Relaxed crystal structures

K2AlCrF6 (Fm-3m), relaxed in r2SCAN+U:
{"group": "Fm-3m", "cell": {"a": 8.269}, "sites": [["K", "8c", 0.25, 0.25, 0.25], ["Al", "4a", 0, 0, 0], ["Cr", "4b", 0.5, 0.5, 0.5], ["F", "24e", 0.2189, 0, 0]]}

KNa2CrF6 (Fm-3m), relaxed in r2SCAN+U:
{"group": "Fm-3m", "cell": {"a": 8.634}, "sites": [["Na", "8c", 0.25, 0.25, 0.25], ["K", "4a", 0, 0, 0], ["Cr", "4b", 0.5, 0.5, 0.5], ["F", "24e", 0.28, 0, 0]]}
